Relaxed structures: I4/mmm In(101) on P6/mmm ThIr5(10-10)

10 cells of In(101) on 4 of ThIr5(10-10), with [15-1] along [0001]; the film is strained by +0.9% and −4.8% in the plane and +3.5% along its normal. The learned potential PET-MAD placed the film on the substrate, for up to three pairs of terminations. DFT then relaxed up to 6 Å on each side of the interface, with the rest of the substrate held and the rest of the film rigid, and the same atoms of each slab alone.

The interface (In50Ir60Th12), relaxed in r2SCAN+rVV10:
122
Lattice="-8.6655 0 0 -4.3327 -10.5621 0 0 0 38.4" pbc="T T F"
Ir -10.835 -10.411 6.692
Ir -6.502 -10.411 6.692
Ir -6.502 -5.13 6.692
Ir -2.169 -5.13 6.692
Th -8.703 -8.16 6.943
Th -4.371 -8.16 6.943
Th -8.703 -2.879 6.943
Th -4.371 -2.879 6.943
Ir -8.669 -5.481 8.112
Ir -4.336 -5.481 8.112
Ir -8.669 -0.2 8.112
Ir -4.336 -0.2 8.112
Ir -10.84 -6.885 8.717
Ir -6.508 -6.885 8.717
Ir -6.508 -1.604 8.717
Ir -2.175 -1.604 8.717
Ir -10.841 -9.545 9.153
Ir -6.508 -9.545 9.153
Ir -6.508 -4.264 9.153
Ir -2.176 -4.264 9.153
Ir -8.669 -8.033 9.778
Ir -4.336 -8.033 9.778
Ir -8.669 -2.751 9.778
Ir -4.336 -2.751 9.778
Ir -10.839 -7.879 11.203
Ir -6.507 -7.879 11.203
Ir -6.507 -2.598 11.203
Ir -2.174 -2.598 11.203
Th -8.723 -5.343 11.291
Th -4.39 -5.343 11.291
Th -4.39 -0.062 11.291
Th -0.057 -0.062 11.291
Ir -8.665 -7.922 12.743
Ir -4.333 -7.922 12.743
Ir -8.665 -2.64 12.743
Ir -4.333 -2.64 12.743
Ir -10.832 -9.242 13.505
Ir -6.499 -9.242 13.505
Ir -10.832 -6.601 13.505
Ir -6.499 -6.601 13.505
Ir -6.499 -3.961 13.505
Ir -2.166 -3.961 13.505
Ir -6.499 -1.32 13.505
Ir -2.166 -1.32 13.505
Ir -4.338 -5.349 14.214
Ir -8.666 -0.014 14.178
Ir -8.655 -5.28 14.463
Ir -4.329 -0.021 14.476
Th -4.287 -8 15.763
Th -8.584 -7.874 15.8
Ir -6.384 -5.302 15.835
Ir -2.271 -5.286 15.767
Th -4.384 -2.779 15.757
Th -8.688 -2.473 15.759
Ir -11.034 -10.52 15.854
Ir -6.298 -10.509 15.866
Ir -4.339 -0.061 17.024
Ir -8.663 -4.985 17.19
Ir -4.32 -5.545 17.477
Ir -4.339 -10.437 17.757
Ir -10.607 -6.607 17.944
Ir -2.346 -3.865 17.864
Ir -10.633 -9.155 18.013
Ir -6.351 -3.865 17.983
Ir -6.665 -9.18 18.075
Ir -6.666 -6.601 18.094
Ir -6.482 -1.308 18.076
Ir -2.251 -1.335 18.05
Ir -4.28 -7.838 18.769
Ir -8.722 -2.794 18.803
Ir -4.348 -2.658 19.246
Ir -8.694 -7.883 19.355
In -8.61 -10.56 19.782
In -8.18 -5.266 20.014
In -5.033 -5.208 20.162
In -11.669 -9.747 20.425
In -1.114 -0.751 20.415
In -2.059 -3.727 20.544
In -11.098 -6.718 20.588
In -6.848 -2.323 20.649
In -6.134 -8.213 20.668
In -4.177 -2.227 22.019
In -8.839 -8.14 22.066
In -7.883 -5.505 23.107
In -11.564 -9.843 23.434
In -4.962 -4.852 23.358
In -1.303 -0.717 23.439
In -11.266 -6.736 23.518
In -1.644 -3.758 23.483
In -5.721 -8.004 23.568
In -7.177 -2.478 23.55
In -8.533 -10.451 23.79
In -4.655 -9.774 26.263
In -7.688 -8.717 26.263
In -10.721 -7.661 26.263
In -5.088 -6.605 26.263
In -8.121 -5.549 26.263
In -2.489 -4.492 26.263
In -5.522 -3.436 26.263
In -8.555 -2.38 26.263
In -2.922 -1.324 26.263
In -5.955 -0.268 26.263
In -6.543 -10.15 29.011
In -9.575 -9.094 29.011
In -3.943 -8.038 29.011
In -6.976 -6.981 29.011
In -10.009 -5.925 29.011
In -4.376 -4.869 29.011
In -7.409 -3.813 29.011
In -1.777 -2.757 29.011
In -4.809 -1.7 29.011
In -7.842 -0.644 29.011
In -8.416 -10.527 31.776
In -11.449 -9.471 31.776
In -5.816 -8.414 31.776
In -8.849 -7.358 31.776
In -3.217 -6.302 31.776
In -6.25 -5.246 31.776
In -9.283 -4.19 31.776
In -3.65 -3.133 31.776
In -6.683 -2.077 31.776
In -1.05 -1.021 31.776

The strained slab of I4/mmm In(101) alone (In50), relaxed in r2SCAN+rVV10:
50
Lattice="-8.6655 0 0 -4.3327 -10.5621 0 0 0 25.6" pbc="T T F"
In -6.785 -10.14 7.312
In -9.817 -9.084 7.313
In -4.186 -8.027 7.312
In -7.219 -6.971 7.313
In -10.253 -5.915 7.314
In -4.621 -4.859 7.312
In -7.654 -3.802 7.311
In -2.021 -2.747 7.313
In -5.053 -1.691 7.312
In -8.085 -0.634 7.312
In -8.475 -10.461 10.046
In -11.509 -9.403 10.046
In -5.877 -8.345 10.046
In -8.91 -7.291 10.047
In -3.278 -6.236 10.047
In -6.31 -5.177 10.047
In -9.342 -4.121 10.047
In -3.709 -3.067 10.047
In -6.742 -2.009 10.046
In -1.109 -0.952 10.046
In -4.813 -9.686 12.791
In -7.846 -8.63 12.791
In -10.879 -7.574 12.791
In -5.246 -6.518 12.791
In -8.279 -5.461 12.791
In -2.647 -4.405 12.791
In -5.679 -3.349 12.791
In -8.712 -2.293 12.791
In -3.08 -1.237 12.791
In -6.113 -0.18 12.791
In -6.7 -10.063 15.538
In -9.733 -9.007 15.538
In -4.101 -7.95 15.538
In -7.134 -6.894 15.538
In -10.166 -5.838 15.538
In -4.534 -4.782 15.538
In -7.567 -3.726 15.538
In -1.934 -2.669 15.538
In -4.967 -1.613 15.538
In -8 -0.557 15.538
In -8.574 -10.44 18.303
In -11.607 -9.383 18.303
In -5.974 -8.327 18.303
In -9.007 -7.271 18.303
In -3.375 -6.215 18.303
In -6.407 -5.159 18.303
In -9.441 -4.102 18.303
In -3.808 -3.046 18.303
In -6.841 -1.99 18.303
In -1.208 -0.934 18.303

The interface (In50Ir60Th12), relaxed in r2SCAN+rVV10:
122
Lattice="-8.6655 0 0 -4.3327 -10.5621 0 0 0 38.4" pbc="T T F"
Ir -8.665 -5.293 6.629
Ir -4.333 -5.293 6.629
Ir -8.665 -0.012 6.629
Ir -4.333 -0.012 6.629
Ir -10.831 -9.318 7.111
Ir -6.498 -9.318 7.111
Ir -10.831 -6.543 7.109
Ir -6.498 -6.543 7.109
Ir -6.498 -4.037 7.111
Ir -2.165 -4.037 7.111
Ir -6.498 -1.262 7.109
Ir -2.165 -1.262 7.109
Ir -8.666 -7.933 7.277
Ir -4.333 -7.933 7.277
Ir -8.666 -2.652 7.277
Ir -4.333 -2.652 7.277
Ir -10.832 -7.924 9.261
Ir -6.499 -7.924 9.261
Ir -6.499 -2.642 9.261
Ir -2.166 -2.642 9.261
Th -8.685 -5.288 9.428
Th -4.352 -5.288 9.428
Th -4.352 -0.007 9.428
Th -0.019 -0.007 9.428
Ir -8.663 -7.925 10.777
Ir -4.33 -7.925 10.777
Ir -8.663 -2.644 10.777
Ir -4.33 -2.644 10.777
Ir -10.832 -9.242 11.572
Ir -6.499 -9.242 11.572
Ir -10.832 -6.601 11.572
Ir -6.499 -6.601 11.572
Ir -6.499 -3.961 11.572
Ir -2.166 -3.961 11.572
Ir -6.499 -1.32 11.572
Ir -2.166 -1.32 11.572
Ir -8.665 -5.281 12.335
Ir -4.333 -5.281 12.335
Ir -4.333 0 12.335
Ir 0 0 12.335
Th -8.657 -7.94 13.831
Th -8.67 -2.612 13.82
Ir -10.821 -10.56 13.914
Ir -6.501 -10.528 13.923
Th -4.336 -7.938 13.884
Ir -6.457 -5.28 13.858
Ir -2.207 -5.339 13.864
Th -4.339 -2.611 13.856
Ir -8.666 -5.283 15.166
Ir -8.664 -10.486 15.35
Ir -4.329 -5.303 15.347
Ir -8.662 -0.023 15.317
Ir -6.54 -6.595 16.15
Ir -6.518 -3.905 16.087
Ir -2.144 -3.907 16.07
Ir -10.893 -9.211 16.218
Ir -10.808 -6.61 16.212
Ir -2.178 -1.302 16.237
Ir -6.444 -9.21 16.314
Ir -6.466 -1.292 16.299
Ir -4.309 -2.637 16.948
Ir -8.66 -7.988 17.005
Ir -8.658 -2.56 16.964
Ir -4.348 -7.819 17.07
Th -8.705 -5.24 17.959
Th -4.336 -10.5 18.177
Th -4.327 -5.147 18.162
Th -4.304 -0.049 18.177
Ir -6.489 -2.818 18.519
Ir -2.123 -2.787 18.53
Ir -10.813 -7.979 18.57
Ir -6.547 -7.656 18.612
In -4.249 -7.714 20.249
In -8.442 -2.657 20.314
In -8.988 -7.279 20.487
In -6.694 -5.336 20.491
In -2.022 -4.643 20.627
In -10.596 -9.742 20.74
In -6.775 -9.145 20.836
In -5.226 -2.325 20.784
In -2.464 -1.432 20.816
In -4.343 -5.455 22.246
In -8.619 -0.134 22.224
In -9.957 -7.455 23.48
In -7.221 -5.819 23.496
In -7.908 -2.77 23.509
In -4.327 -8.053 23.627
In -5.676 -0.039 23.597
In -7.268 -8.947 23.709
In -10.438 -4.456 23.652
In -4.837 -3.003 23.766
In -2.262 -1.363 23.781
In -5.758 -9.667 26.396
In -8.791 -8.611 26.396
In -3.158 -7.554 26.396
In -6.191 -6.498 26.396
In -9.224 -5.442 26.396
In -3.592 -4.386 26.396
In -6.625 -3.329 26.396
In -0.992 -2.273 26.396
In -4.025 -1.217 26.396
In -7.058 -0.161 26.396
In -7.646 -10.043 29.144
In -10.678 -8.987 29.144
In -5.046 -7.931 29.144
In -8.079 -6.875 29.144
In -2.446 -5.819 29.144
In -5.479 -4.762 29.144
In -8.512 -3.706 29.144
In -2.88 -2.65 29.144
In -5.912 -1.594 29.144
In -0.28 -0.537 29.144
In -9.519 -10.42 31.909
In -3.886 -9.364 31.909
In -6.92 -8.308 31.909
In -9.952 -7.252 31.909
In -4.32 -6.195 31.909
In -7.353 -5.139 31.909
In -1.72 -4.083 31.909
In -4.753 -3.027 31.909
In -7.786 -1.97 31.909
In -2.153 -0.914 31.909
